Relaxed point defects in LiNaSc2Te4 (R-3m)

Each is one defect in a periodic cell, named by the atoms that it adds and removes. Nearby atoms may have rearranged, and its site needn't be the most stable one. Unless it was free, the lattice is the bulk crystal's, which may come from another functional.

One Te vacancy (Li7Na7Sc14Te27, charge +2), relaxed in r2SCAN+rVV10:
55
Lattice="-10.4424 3.6173 0 -2.0885 10.852 0 -2.0885 -1.2058 -14.3413" pbc="T T T"
Te -6.22 1.19 -12.579
Te -12.596 4.781 -12.575
Te -8.371 4.869 -12.574
Te -4.191 4.899 -12.575
Te -10.365 8.411 -12.564
Te -12.578 12.02 -12.583
Sc -12.525 7.235 -10.956
Sc -10.469 3.551 -10.923
Sc -6.311 3.671 -10.919
Sc -10.382 10.87 -10.914
Sc -4.19 0.292 -10.729
Sc -8.598 7.081 -10.721
Sc -3.92 7.095 -10.727
Te -6.26 6.106 -9.321
Te -8.286 9.615 -9.329
Te -4.249 9.606 -9.33
Te -8.356 2.414 -9.246
Te -4.186 2.563 -9.159
Te -10.562 5.938 -9.152
Te -12.398 9.589 -9.158
Na -2.165 1.149 -7.088
Na -8.319 4.813 -7.138
Na -4.192 4.905 -7.08
Na -10.371 8.417 -7.085
Na -6.272 8.436 -7.123
Na -8.378 12.04 -7.139
Na -12.54 12.1 -7.146
Te -10.462 3.628 -5.116
Te -6.265 3.616 -5.117
Te -2.093 3.612 -5.113
Te -8.348 7.224 -5.097
Te -4.168 7.264 -5.104
Te -10.455 10.85 -5.11
Te -6.289 10.834 -5.1
Sc -4.174 2.394 -3.466
Sc -6.241 6.041 -3.459
Sc -10.464 13.274 -3.467
Sc -10.453 6.029 -3.444
Sc -2.087 6.029 -3.447
Sc -8.365 9.64 -3.431
Sc -4.178 9.658 -3.43
Te -8.322 4.842 -1.785
Te -4.173 4.788 -1.78
Te -10.449 8.439 -1.757
Te -8.384 12.08 -1.78
Te -2.087 1.194 -1.727
Te -6.248 8.45 -1.726
Te -2.1 8.451 -1.731
Li -10.282 3.707 -0.219
Li -4.182 7.063 -0.237
Li -6.418 10.94 -0.227
Li -2.094 3.661 -0.066
Li -8.381 7.233 -0.078
Li -10.428 10.821 -0.069
Li -6.265 3.61 -0.043

One Te vacancy (Li7Na7Sc14Te27, charge +1, atomic moments summing to 0.6 μB), relaxed in r2SCAN+rVV10:
55
Lattice="-10.4424 3.6173 0 -2.0885 10.852 0 -2.0885 -1.2058 -14.3413" pbc="T T T"
Li -8.353 2.4 -14.332
Te -6.22 1.176 -12.581
Te -12.584 4.777 -12.595
Te -8.36 4.863 -12.592
Te -4.185 4.89 -12.589
Te -10.351 8.423 -12.572
Te -12.575 12.019 -12.592
Sc -10.469 3.565 -10.922
Sc -6.301 3.659 -10.923
Sc -12.527 7.223 -10.947
Sc -10.402 10.867 -10.911
Sc -4.171 0.3 -10.734
Sc -8.598 7.074 -10.731
Sc -3.928 7.098 -10.732
Te -6.267 6.102 -9.317
Te -8.293 9.619 -9.32
Te -4.249 9.605 -9.315
Te -8.357 2.426 -9.238
Te -4.195 2.569 -9.143
Te -10.559 5.94 -9.136
Te -12.408 9.593 -9.14
Na -8.315 4.819 -7.179
Na -6.282 8.436 -7.161
Na -8.385 12.038 -7.186
Na -12.535 12.103 -7.19
Na -2.174 1.145 -7.122
Na -4.196 4.912 -7.109
Na -10.363 8.416 -7.116
Te -10.462 3.628 -5.119
Te -6.27 3.615 -5.119
Te -2.094 3.613 -5.113
Te -8.346 7.226 -5.095
Te -4.168 7.265 -5.107
Te -6.293 10.833 -5.101
Te -10.455 10.852 -5.111
Sc -4.177 2.396 -3.467
Sc -6.24 6.04 -3.46
Sc -10.467 13.275 -3.471
Sc -10.454 6.03 -3.445
Sc -2.087 6.029 -3.45
Sc -8.371 9.641 -3.431
Sc -4.178 9.66 -3.433
Te -8.322 4.841 -1.789
Te -4.17 4.789 -1.782
Te -10.449 8.437 -1.759
Te -8.385 12.08 -1.783
Te -2.087 1.195 -1.732
Te -6.248 8.451 -1.732
Te -2.101 8.45 -1.737
Li -10.272 3.707 -0.191
Li -4.179 7.049 -0.197
Li -6.422 10.949 -0.189
Li -2.089 3.655 -0.015
Li -8.382 7.239 -0.027
Li -10.422 10.818 -0.022

One interstitial Te atom (Li7Na7Sc14Te29, charge -2), relaxed in r2SCAN+rVV10:
57
Lattice="-10.4424 3.6173 0 -2.0885 10.852 0 -2.0885 -1.2058 -14.3413" pbc="T T T"
Li -8.338 2.507 -14.272
Li -6.255 6.045 -14.309
Li -12.468 9.605 -14.284
Li -8.347 9.639 -14.281
Li -4.271 9.574 -14.3
Te -12.546 4.807 -12.776
Te -6.255 1.237 -12.74
Te -4.181 4.811 -12.731
Te -12.543 12.032 -12.729
Te -8.345 4.897 -12.601
Te -10.376 8.384 -12.581
Te -6.335 8.406 -12.583
Sc -10.448 3.599 -11.083
Sc -12.566 7.211 -11.062
Sc -10.426 10.858 -11.073
Sc -4.155 0.026 -11.049
Sc -6.243 3.604 -11.032
Sc -4.18 7.234 -11.047
Sc -8.364 7.216 -10.583
Te -8.368 2.378 -9.375
Te -10.711 5.853 -9.447
Te -6.036 5.891 -9.395
Te -4.151 9.645 -9.357
Te -12.535 9.67 -9.387
Te -8.33 9.933 -9.428
Te -4.171 2.417 -9.32
Te -8.492 7.225 -7.463
Na -6.243 1.206 -7.197
Na -2.096 1.221 -7.175
Na -8.323 4.378 -7.196
Na -4.168 4.79 -7.2
Na -5.961 8.599 -7.219
Na -10.882 8.733 -7.152
Na -12.541 12.071 -7.246
Te -10.455 3.641 -5.089
Te -6.24 3.64 -5.086
Te -2.071 3.602 -5.07
Te -4.175 7.198 -5.104
Te -6.289 10.845 -5.091
Te -10.409 10.883 -5.08
Te -8.34 7.257 -4.536
Sc -8.351 2.443 -3.421
Sc -4.17 2.399 -3.437
Sc -2.063 6.04 -3.43
Sc -4.166 9.63 -3.446
Sc -10.48 6.014 -3.286
Sc -6.207 5.999 -3.287
Sc -8.34 9.721 -3.272
Te -2.078 8.443 -1.772
Te -2.136 1.162 -1.721
Te -8.358 4.757 -1.676
Te -4.105 4.794 -1.73
Te -10.486 8.506 -1.671
Te -6.176 8.481 -1.685
Te -8.341 12.148 -1.703
Li -2.077 3.613 -0.026
Li -8.322 7.254 -0.002

One interstitial Na atom (Li7Na8Sc14Te28, charge +1), relaxed in r2SCAN+rVV10:
57
Lattice="-10.4424 3.6173 0 -2.0885 10.852 0 -2.0885 -1.2058 -14.3413" pbc="T T T"
Li -8.345 2.419 -14.2
Li -4.19 2.422 -14.198
Li -10.445 6.028 -14.184
Li -6.265 6.018 -14.196
Li -12.531 9.654 -14.185
Li -8.349 9.653 -14.186
Na -4.175 9.649 -13.993
Te -6.26 1.206 -12.475
Te -8.365 4.82 -12.479
Te -4.179 4.834 -12.476
Te -10.447 8.442 -12.462
Te -12.534 4.908 -12.419
Te -6.333 8.404 -12.422
Te -12.465 12.019 -12.421
Sc -4.179 0.009 -10.784
Sc -10.433 3.62 -10.788
Sc -6.264 3.623 -10.797
Sc -8.39 7.212 -10.761
Sc -4.182 7.229 -10.78
Sc -12.535 7.283 -10.754
Sc -10.405 10.839 -10.758
Te -8.344 2.425 -9.126
Te -4.178 2.417 -9.126
Te -10.458 6.021 -9.103
Te -6.271 6.021 -9.123
Te -8.336 9.641 -9.111
Te -12.524 9.675 -9.101
Te -4.166 9.653 -9.137
Na -4.186 4.823 -7.151
Na -2.094 1.185 -7.098
Na -8.372 4.819 -7.097
Na -10.431 8.434 -7.127
Na -6.243 8.441 -7.137
Na -12.52 12.097 -7.1
Na -8.366 12.058 -7.137
Te -6.249 3.625 -5.09
Te -2.115 3.629 -5.09
Te -4.18 7.206 -5.089
Te -8.328 7.257 -5.08
Te -10.439 10.816 -5.076
Te -6.304 10.862 -5.079
Te -10.451 3.617 -4.985
Sc -10.438 6.216 -3.463
Sc -4.344 9.557 -3.464
Sc -10.285 13.164 -3.456
Sc -4.19 2.431 -3.405
Sc -6.24 6.031 -3.403
Sc -2.099 6.007 -3.402
Sc -8.353 9.642 -3.378
Li -10.45 3.617 -2.344
Te -2.143 1.248 -1.723
Te -4.173 4.821 -1.706
Te -8.295 4.854 -1.734
Te -6.283 8.421 -1.684
Te -2.091 8.377 -1.727
Te -10.442 8.472 -1.689
Te -8.328 12.045 -1.69

One interstitial Sc atom (Li7Na7Sc15Te28, charge +3), relaxed in r2SCAN+rVV10:
57
Lattice="-10.4424 3.6173 0 -2.0885 10.852 0 -2.0885 -1.2058 -14.3413" pbc="T T T"
Sc -8.368 7.235 -13.681
Te -6.277 1.288 -12.484
Te -12.594 4.763 -12.481
Te -8.372 4.816 -12.467
Te -4.111 4.792 -12.484
Te -6.264 8.443 -12.47
Te -10.453 8.456 -12.462
Te -12.531 12.058 -12.546
Sc -4.222 0.053 -10.777
Sc -10.537 3.556 -10.799
Sc -6.204 3.629 -10.778
Sc -12.556 7.169 -10.785
Sc -4.077 7.187 -10.807
Sc -10.446 10.969 -10.804
Sc -8.35 7.229 -10.486
Te -8.357 2.464 -9.178
Te -12.479 9.629 -9.19
Te -4.225 9.618 -9.178
Te -4.179 2.418 -9.121
Te -10.484 5.972 -9.13
Te -6.184 6.023 -9.124
Te -8.383 9.708 -9.129
Na -12.559 12.074 -7.174
Na -2.115 1.176 -7.101
Na -8.313 4.841 -7.131
Na -4.111 4.84 -7.097
Na -10.458 8.414 -7.113
Na -6.282 8.453 -7.111
Na -8.388 12.057 -7.115
Te -6.248 3.575 -5.16
Te -10.407 3.65 -5.167
Te -10.506 10.862 -5.166
Te -2.088 3.604 -5.121
Te -8.357 7.237 -5.137
Te -4.183 7.244 -5.144
Te -6.277 10.848 -5.134
Sc -6.255 5.939 -3.569
Sc -8.45 9.69 -3.565
Sc -4.097 9.703 -3.571
Sc -4.154 2.38 -3.489
Sc -2.132 6.019 -3.499
Sc -10.427 6.06 -3.491
Sc -10.44 13.265 -3.512
Te -6.264 8.445 -2.016
Te -2.03 1.202 -1.802
Te -8.319 4.804 -1.819
Te -4.206 4.78 -1.801
Te -10.473 8.492 -1.798
Te -2.088 8.475 -1.826
Te -8.383 12.042 -1.815
Li -9.001 6.877 -0.208
Li -3.561 6.867 -0.205
Li -6.249 11.576 -0.198
Li -6.292 3.539 -0.124
Li -10.355 3.621 -0.127
Li -2.096 3.624 -0.058
Li -10.499 10.911 -0.121

One interstitial Sc atom (Li7Na7Sc15Te28, charge +2, atomic moments summing to 0.7 μB), loosely relaxed in r2SCAN+rVV10:
57
Lattice="-10.4424 3.6173 0 -2.0885 10.852 0 -2.0885 -1.2058 -14.3413" pbc="T T T"
Sc -8.376 7.229 -13.619
Te -6.274 1.285 -12.478
Te -8.371 4.731 -12.507
Te -12.595 4.783 -12.478
Te -4.12 4.789 -12.477
Te -10.525 8.497 -12.505
Te -6.208 8.49 -12.508
Te -12.53 12.045 -12.53
Sc -4.233 0.028 -10.779
Sc -10.513 3.581 -10.81
Sc -6.222 3.65 -10.777
Sc -12.533 7.176 -10.778
Sc -4.109 7.199 -10.806
Sc -10.432 10.933 -10.798
Sc -8.35 7.227 -10.648
Te -8.362 2.449 -9.178
Te -12.494 9.637 -9.185
Te -4.209 9.632 -9.185
Te -4.182 2.417 -9.138
Te -10.478 5.979 -9.131
Te -6.196 6.029 -9.134
Te -8.382 9.696 -9.128
Na -8.318 4.853 -7.158
Na -6.289 8.452 -7.151
Na -12.553 12.069 -7.188
Na -2.106 1.188 -7.135
Na -4.126 4.833 -7.134
Na -10.452 8.412 -7.147
Na -8.377 12.054 -7.14
Te -10.411 3.646 -5.164
Te -6.251 3.58 -5.155
Te -4.18 7.237 -5.154
Te -10.496 10.86 -5.16
Te -2.089 3.607 -5.125
Te -8.361 7.239 -5.139
Te -6.269 10.852 -5.14
Sc -6.255 5.958 -3.554
Sc -8.429 9.684 -3.552
Sc -4.109 9.691 -3.559
Sc -4.153 2.384 -3.484
Sc -2.131 6.02 -3.493
Sc -10.429 6.058 -3.488
Sc -10.439 13.262 -3.501
Te -6.26 8.448 -1.995
Te -2.032 1.203 -1.799
Te -8.32 4.805 -1.815
Te -4.203 4.786 -1.795
Te -10.468 8.488 -1.798
Te -2.087 8.47 -1.819
Te -8.373 12.04 -1.81
Li -8.989 6.879 -0.177
Li -3.575 6.877 -0.166
Li -6.24 11.552 -0.154
Li -6.305 3.533 -0.068
Li -10.353 3.619 -0.068
Li -10.494 10.911 -0.07
Li -2.095 3.627 -0.014

Te in place of one Na atom (Li7Na6Sc14Te29, charge +1), loosely relaxed in r2SCAN+rVV10:
56
Lattice="-10.4424 3.6173 0 -2.0885 10.852 0 -2.0885 -1.2058 -14.3413" pbc="T T T"
Te -12.539 12.122 -12.664
Te -6.267 1.134 -12.599
Te -12.48 4.879 -12.647
Te -8.341 4.865 -12.561
Te -10.423 8.435 -12.563
Te -4.217 4.86 -12.531
Te -6.275 8.46 -12.532
Sc -4.013 0.073 -10.959
Sc -6.308 3.473 -11.004
Sc -10.566 10.884 -11.011
Sc -10.433 3.648 -10.906
Sc -12.546 7.267 -10.914
Sc -4.098 7.353 -10.94
Sc -8.379 7.24 -10.833
Te -8.352 2.386 -9.251
Te -4.174 2.47 -9.253
Te -6.078 5.944 -9.291
Te -8.307 9.909 -9.345
Te -10.48 6.022 -9.235
Te -12.503 9.687 -9.244
Te -4.168 9.677 -9.238
Te -7.359 7.839 -7.533
Na -8.434 4.72 -7.155
Na -10.553 8.428 -7.162
Na -2.139 1.168 -7.145
Na -6.215 1.26 -7.097
Na -4.114 4.828 -7.093
Na -12.584 12.061 -7.142
Te -10.451 3.61 -5.095
Te -6.248 3.642 -5.091
Te -2.071 3.585 -5.091
Te -4.173 7.221 -5.088
Te -10.407 10.837 -5.115
Te -6.261 10.815 -5.094
Te -8.324 7.196 -4.816
Sc -10.433 13.267 -3.451
Sc -4.17 2.37 -3.45
Sc -10.536 5.96 -3.366
Sc -2.061 6.041 -3.449
Sc -4.176 9.606 -3.446
Sc -8.307 9.736 -3.365
Sc -6.115 5.991 -3.338
Te -8.333 4.826 -1.779
Te -10.414 8.44 -1.775
Te -2.057 8.441 -1.758
Te -2.109 1.16 -1.726
Te -4.092 4.782 -1.706
Te -6.222 8.441 -1.711
Te -8.343 12.096 -1.722
Li -6.24 3.688 -0.05
Li -8.318 7.24 -0.061
Li -2.121 10.853 -0.054
Li -2.043 3.606 -0.015
Li -4.131 7.264 -0.017
Li -10.454 10.829 -0.043
Li -6.263 10.797 -0.014

Te in place of one Na atom (Li7Na6Sc14Te29, charge +3), loosely relaxed in r2SCAN+rVV10:
56
Lattice="-10.4424 3.6173 0 -2.0885 10.852 0 -2.0885 -1.2058 -14.3413" pbc="T T T"
Li -4.178 2.393 -14.322
Li -10.396 6.021 -14.305
Li -6.239 6.09 -14.339
Li -8.367 9.586 -14.333
Te -8.282 4.833 -12.559
Te -12.588 12.088 -12.561
Te -6.286 1.133 -12.55
Te -12.525 4.791 -12.55
Te -4.207 4.811 -12.542
Te -6.267 8.438 -12.541
Te -10.434 8.457 -12.547
Sc -4.158 -0.009 -10.887
Sc -6.235 3.479 -10.934
Sc -10.345 3.703 -10.948
Sc -12.53 7.227 -10.888
Sc -8.363 7.239 -10.892
Sc -4.186 7.213 -10.886
Sc -10.578 10.893 -10.946
Te -8.354 2.405 -9.253
Te -4.172 2.392 -9.22
Te -10.432 6.018 -9.225
Te -12.535 9.646 -9.225
Te -6.274 6.074 -9.119
Te -8.312 9.609 -9.109
Te -4.208 9.621 -9.112
Na -6.302 1.277 -7.169
Na -2.034 1.275 -7.171
Na -8.397 4.746 -7.177
Na -4.142 4.746 -7.181
Na -10.533 8.44 -7.175
Te -6.265 8.439 -7.167
Na -12.439 12.057 -7.177
Te -8.322 7.258 -5.236
Te -4.209 7.265 -5.238
Te -6.25 10.801 -5.235
Te -10.445 3.624 -5.117
Te -6.262 3.633 -5.122
Te -2.085 3.619 -5.095
Te -10.433 10.849 -5.119
Sc -6.276 6.04 -3.462
Sc -4.161 9.628 -3.458
Sc -8.34 9.664 -3.46
Sc -10.434 13.27 -3.457
Sc -4.2 2.562 -3.404
Sc -10.538 5.942 -3.395
Sc -1.952 5.987 -3.404
Te -2.156 1.187 -1.794
Te -8.353 4.855 -1.8
Te -4.151 4.9 -1.791
Te -10.381 8.412 -1.787
Te -6.26 8.442 -1.806
Te -2.089 8.422 -1.803
Te -8.315 12.068 -1.81
Li -6.259 3.629 -0.021
Li -10.44 10.854 -0.002
Li -2.131 10.858 -0.038

Te in place of one Na atom (Li7Na6Sc14Te29, charge -1), relaxed in r2SCAN+rVV10:
56
Lattice="-10.4424 3.6173 0 -2.0885 10.852 0 -2.0885 -1.2058 -14.3413" pbc="T T T"
Li -4.152 2.452 -14.337
Li -6.233 6.056 -14.325
Li -8.353 9.634 -14.321
Te -6.253 1.189 -12.666
Te -12.469 12.135 -12.677
Te -4.151 4.84 -12.629
Te -12.536 4.856 -12.613
Te -8.379 4.85 -12.622
Te -10.464 8.447 -12.624
Te -6.243 8.505 -12.641
Sc -6.272 3.537 -11.038
Sc -4.045 7.355 -11.028
Sc -10.438 10.86 -10.971
Sc -4.156 0.018 -10.914
Sc -10.463 3.653 -10.917
Sc -12.545 7.254 -10.921
Sc -8.357 7.3 -10.942
Te -6.128 6.026 -9.657
Te -8.358 9.74 -9.351
Te -8.333 2.399 -9.294
Te -4.188 2.461 -9.253
Te -10.455 6.047 -9.282
Te -12.503 9.67 -9.258
Te -4.177 9.653 -9.255
Na -2.144 1.199 -7.183
Na -8.543 4.496 -7.186
Na -4.352 5.003 -7.185
Te -7.119 7.02 -7.171
Na -10.206 8.378 -7.184
Na -12.599 12.032 -7.169
Na -8.297 12.014 -7.169
Te -10.479 3.635 -5.063
Te -6.259 3.624 -5.069
Te -2.078 3.644 -5.121
Te -6.266 10.825 -5.074
Te -10.415 10.872 -5.092
Te -4.106 7.257 -4.997
Te -8.424 7.348 -4.674
Sc -4.152 2.41 -3.458
Sc -8.349 2.443 -3.427
Sc -6.204 6.04 -3.385
Sc -2.042 6.052 -3.401
Sc -4.189 9.627 -3.396
Sc -10.544 6.001 -3.338
Sc -8.318 9.816 -3.291
Te -2.123 1.204 -1.701
Te -8.353 4.824 -1.731
Te -4.13 4.824 -1.737
Te -10.431 8.472 -1.702
Te -6.224 8.465 -1.675
Te -2.048 8.469 -1.722
Te -8.331 12.172 -1.685
Li -10.431 3.649 -0.006
Li -6.23 3.721 -0.009
Li -8.356 7.233 -0.014
Li -10.443 10.872 -0.004

Te in place of one Na atom (Li7Na6Sc14Te29, charge +2, atomic moments summing to 0.7 μB), loosely relaxed in r2SCAN+rVV10:
56
Lattice="-10.4424 3.6173 0 -2.0885 10.852 0 -2.0885 -1.2058 -14.3413" pbc="T T T"
Li -4.199 2.409 -14.32
Li -10.387 6.025 -14.315
Li -6.234 6.081 -14.336
Te -12.49 4.852 -12.606
Te -8.245 4.853 -12.569
Te -6.235 8.456 -12.567
Te -12.507 12.082 -12.612
Te -6.25 1.158 -12.548
Te -4.175 4.834 -12.532
Te -10.399 8.472 -12.538
Sc -10.347 3.7 -10.967
Sc -4.071 0.018 -10.922
Sc -6.218 3.508 -10.93
Sc -12.498 7.253 -10.886
Sc -8.32 7.251 -10.892
Sc -4.119 7.276 -10.918
Sc -10.517 10.905 -10.928
Te -4.05 9.708 -9.287
Te -8.321 2.431 -9.246
Te -4.14 2.414 -9.229
Te -10.395 6.045 -9.235
Te -12.497 9.671 -9.223
Te -6.208 6.115 -9.14
Te -8.239 9.639 -9.145
Na -2.056 1.219 -7.187
Na -6.299 1.265 -7.177
Na -8.381 4.805 -7.161
Na -4.139 4.758 -7.171
Na -10.468 8.432 -7.172
Te -6.263 8.442 -7.176
Na -12.499 12.066 -7.178
Te -4.287 7.242 -5.205
Te -6.315 10.763 -5.208
Te -10.484 3.601 -5.113
Te -6.296 3.612 -5.119
Te -2.118 3.594 -5.105
Te -8.477 7.171 -5.062
Te -10.47 10.827 -5.123
Sc -4.204 9.627 -3.454
Sc -10.468 13.243 -3.458
Sc -4.217 2.522 -3.415
Sc -10.535 5.945 -3.377
Sc -6.366 6.01 -3.424
Sc -2.012 5.972 -3.421
Sc -8.406 9.603 -3.427
Te -2.194 1.169 -1.776
Te -4.188 4.871 -1.793
Te -6.29 8.425 -1.778
Te -2.127 8.404 -1.806
Te -8.345 12.043 -1.815
Te -8.39 4.79 -1.738
Te -10.462 8.416 -1.732
Li -6.238 3.615 -0.024
Li -6.29 10.799 -0.003
Li -10.439 10.852 -0.003
Li -2.139 10.853 -0.031

Te in place of one Li atom (Li6Na7Sc14Te29, charge +1), loosely relaxed in r2SCAN+rVV10:
56
Lattice="-10.4424 3.6173 0 -2.0885 10.852 0 -2.0885 -1.2058 -14.3413" pbc="T T T"
Li -8.274 2.363 -14.213
Li -4.131 2.491 -14.165
Li -12.438 9.619 -14.212
Li -8.406 9.633 -14.185
Li -6.405 5.99 -14.146
Li -10.471 6.159 -14.141
Te -4.186 4.819 -12.555
Te -12.526 12.063 -12.569
Te -6.271 1.213 -12.548
Te -12.543 4.843 -12.544
Te -8.361 4.822 -12.536
Te -6.297 8.439 -12.547
Te -10.449 8.459 -12.538
Sc -4.173 -0.008 -10.894
Sc -10.469 3.629 -10.893
Sc -6.264 3.619 -10.868
Sc -12.547 7.231 -10.859
Sc -8.346 7.243 -10.86
Sc -4.182 7.247 -10.908
Sc -10.456 10.872 -10.857
Te -8.362 2.438 -9.22
Te -4.184 2.402 -9.214
Te -10.453 6.043 -9.218
Te -6.253 6.034 -9.223
Te -4.173 9.637 -9.226
Te -12.541 9.662 -9.221
Te -8.352 9.66 -9.219
Na -2.095 1.149 -7.254
Na -4.198 4.799 -7.21
Na -8.392 4.877 -7.237
Na -6.283 8.426 -7.23
Na -10.435 8.49 -7.194
Na -12.47 12.079 -7.221
Na -8.375 12.05 -7.201
Te -2.067 3.494 -5.22
Te -6.405 3.638 -5.158
Te -4.1 7.275 -5.201
Te -10.44 3.64 -5.069
Te -8.355 7.253 -5.121
Te -6.256 10.803 -5.143
Te -10.438 10.908 -5.071
Sc -4.355 2.431 -3.671
Sc -2.05 5.825 -3.637
Sc -6.13 6.12 -3.609
Sc -4.162 9.65 -3.458
Sc -10.379 6.032 -3.42
Sc -8.349 9.665 -3.441
Sc -10.593 13.297 -3.275
Te -4.114 4.692 -1.882
Te -10.431 8.446 -1.794
Te -6.205 8.462 -1.779
Te -8.365 12.099 -1.778
Te -2.23 1.357 -1.723
Te -8.042 5.167 -1.669
Te -2.232 7.974 -1.679
Te -10.317 3.476 -1.076

Te in place of one Li atom (Li6Na7Sc14Te29, charge -1), loosely relaxed in r2SCAN+rVV10:
56
Lattice="-10.4424 3.6173 0 -2.0885 10.852 0 -2.0885 -1.2058 -14.3413" pbc="T T T"
Li -6.373 6.033 -14.255
Li -8.323 9.681 -14.268
Li -10.819 6.41 -14.038
Te -4.172 4.811 -12.56
Te -6.249 8.444 -12.557
Te -6.282 1.228 -12.524
Te -12.55 4.834 -12.523
Te -8.302 4.835 -12.467
Te -10.421 8.52 -12.485
Te -12.469 12.027 -12.465
Sc -4.179 -0.011 -10.892
Sc -10.447 3.615 -10.89
Sc -12.531 7.234 -10.853
Sc -4.159 7.24 -10.893
Sc -6.23 3.629 -10.839
Sc -8.298 7.249 -10.849
Sc -10.437 10.88 -10.775
Te -4.162 2.398 -9.19
Te -8.34 2.455 -9.171
Te -10.433 6.025 -9.22
Te -6.221 6.032 -9.178
Te -12.543 9.635 -9.17
Te -4.176 9.64 -9.219
Te -8.329 9.658 -9.172
Na -2.097 1.135 -7.194
Na -8.372 4.873 -7.171
Na -10.468 8.34 -7.184
Na -6.34 8.406 -7.16
Na -12.505 12.083 -7.215
Na -6.289 1.234 -7.149
Na -4.181 4.736 -7.102
Te -4.159 7.261 -5.278
Te -10.484 10.718 -5.221
Te -6.338 10.81 -5.191
Te -2.078 3.436 -5.143
Te -10.448 3.599 -5.146
Te -6.44 3.621 -5.054
Te -8.418 7.179 -5.087
Sc -2.13 5.828 -3.61
Sc -6.133 6.129 -3.608
Sc -4.281 2.397 -3.532
Sc -8.396 9.619 -3.488
Sc -4.199 9.69 -3.526
Sc -10.59 13.009 -3.492
Sc -10.328 5.805 -3.169
Te -2.34 8.088 -1.879
Te -2.332 1.238 -1.816
Te -4.202 4.76 -1.849
Te -10.526 8.467 -1.818
Te -6.217 8.569 -1.829
Te -8.448 12.007 -1.796
Te -7.884 5.789 -1.425
Te -9.504 3.63 -1.319
Li -6.272 3.585 -0.009
Li -2.067 3.566 -0.036
Li -10.509 10.857 -0.026

Te in place of one Li atom (Li6Na7Sc14Te29, charge -3), loosely relaxed in r2SCAN+rVV10:
56
Lattice="-10.4424 3.6173 0 -2.0885 10.852 0 -2.0885 -1.2058 -14.3413" pbc="T T T"
Te -6.28 1.221 -12.523
Te -8.323 4.827 -12.529
Te -4.185 4.8 -12.542
Te -12.531 4.864 -12.515
Te -10.437 8.446 -12.537
Te -6.299 8.427 -12.508
Te -12.498 12.042 -12.517
Sc -4.157 -0.006 -10.893
Sc -10.449 3.615 -10.906
Sc -12.527 7.232 -10.853
Sc -4.17 7.244 -10.905
Sc -6.251 3.617 -10.846
Sc -8.336 7.239 -10.847
Sc -10.454 10.858 -10.841
Te -8.346 2.437 -9.191
Te -4.161 2.404 -9.184
Te -10.444 6.028 -9.197
Te -6.245 6.027 -9.189
Te -4.16 9.63 -9.209
Te -12.538 9.653 -9.188
Te -8.336 9.658 -9.188
Na -2.082 1.074 -7.131
Na -4.179 4.828 -7.065
Na -8.455 4.897 -7.129
Na -6.322 8.391 -7.092
Na -10.453 8.492 -7.095
Na -8.301 12.042 -7.09
Na -12.422 12.102 -7.129
Te -2.063 3.426 -5.237
Te -6.452 3.68 -5.23
Te -4.055 7.367 -5.236
Te -8.447 7.235 -5.086
Te -6.233 10.758 -5.096
Te -10.396 10.909 -5.099
Te -10.442 3.607 -5.001
Sc -4.395 2.467 -3.733
Sc -2.052 5.819 -3.738
Sc -6.105 6.157 -3.714
Sc -8.359 9.63 -3.469
Sc -10.411 5.774 -3.032
Sc -3.98 9.797 -3.041
Sc -10.667 13.37 -3.032
Te -4.189 4.813 -1.972
Te -2.603 1.567 -1.865
Te -2.127 7.818 -1.851
Te -7.816 5.122 -1.824
Te -10.406 8.392 -1.778
Te -8.426 12.045 -1.781
Te -6.233 8.517 -1.75
Te -10.46 3.608 -1.103
Li -6.196 3.56 -0.087
Li -2.073 3.702 -0.088
Li -4.267 7.217 -0.09
Li -10.431 10.824 -0.064
Li -6.277 10.874 -0.069
Li -8.338 7.287 -0.047

Te in place of one Li atom (Li6Na7Sc14Te29, charge +2, atomic moments summing to 0.7 μB), relaxed in r2SCAN+rVV10:
56
Lattice="-10.4424 3.6173 0 -2.0885 10.852 0 -2.0885 -1.2058 -14.3413" pbc="T T T"
Li -6.325 5.984 -14.329
Te -6.288 1.179 -12.58
Te -12.58 4.786 -12.58
Te -8.415 4.804 -12.569
Te -4.211 4.831 -12.584
Te -10.483 8.426 -12.555
Te -12.587 12.046 -12.569
Te -6.428 8.359 -12.479
Sc -6.293 3.606 -10.915
Sc -10.462 3.608 -10.847
Sc -8.471 7.141 -10.803
Sc -4.284 7.208 -10.85
Sc -12.581 7.351 -10.846
Sc -10.356 10.796 -10.842
Sc -6.33 10.816 -10.845
Te -8.367 2.386 -9.253
Te -4.19 2.412 -9.263
Te -10.557 6.008 -9.193
Te -6.311 5.992 -9.193
Te -8.373 9.608 -9.17
Te -4.209 9.626 -9.224
Te -12.543 9.7 -9.234
Na -6.265 1.208 -7.186
Na -2.134 1.159 -7.176
Na -8.394 4.829 -7.198
Na -4.149 4.818 -7.202
Na -6.223 8.434 -7.16
Na -12.484 12.103 -7.19
Na -10.471 8.445 -7.149
Te -6.246 3.654 -5.189
Te -8.308 7.272 -5.166
Te -4.063 7.259 -5.166
Te -10.411 3.637 -5.141
Te -2.075 3.56 -5.126
Te -10.428 10.855 -5.101
Te -6.253 10.881 -5.111
Sc -6.148 6.122 -3.558
Sc -8.29 2.449 -3.518
Sc -4.261 2.467 -3.516
Sc -2.038 5.913 -3.517
Sc -10.335 6.055 -3.511
Sc -4.157 9.66 -3.516
Sc -8.326 9.66 -3.449
Te -8.191 4.904 -1.885
Te -2.032 1.22 -1.793
Te -4.137 4.839 -1.805
Te -10.406 8.435 -1.778
Te -6.203 8.462 -1.796
Te -2.04 8.478 -1.784
Te -8.333 12.086 -1.783
Te -10.441 3.616 -0.009
Li -6.206 3.631 -0.022
Li -2.12 3.681 -0.007
Li -8.295 7.28 -0.04
Li -10.411 10.79 -0.02
Li -6.326 10.839 -0.005
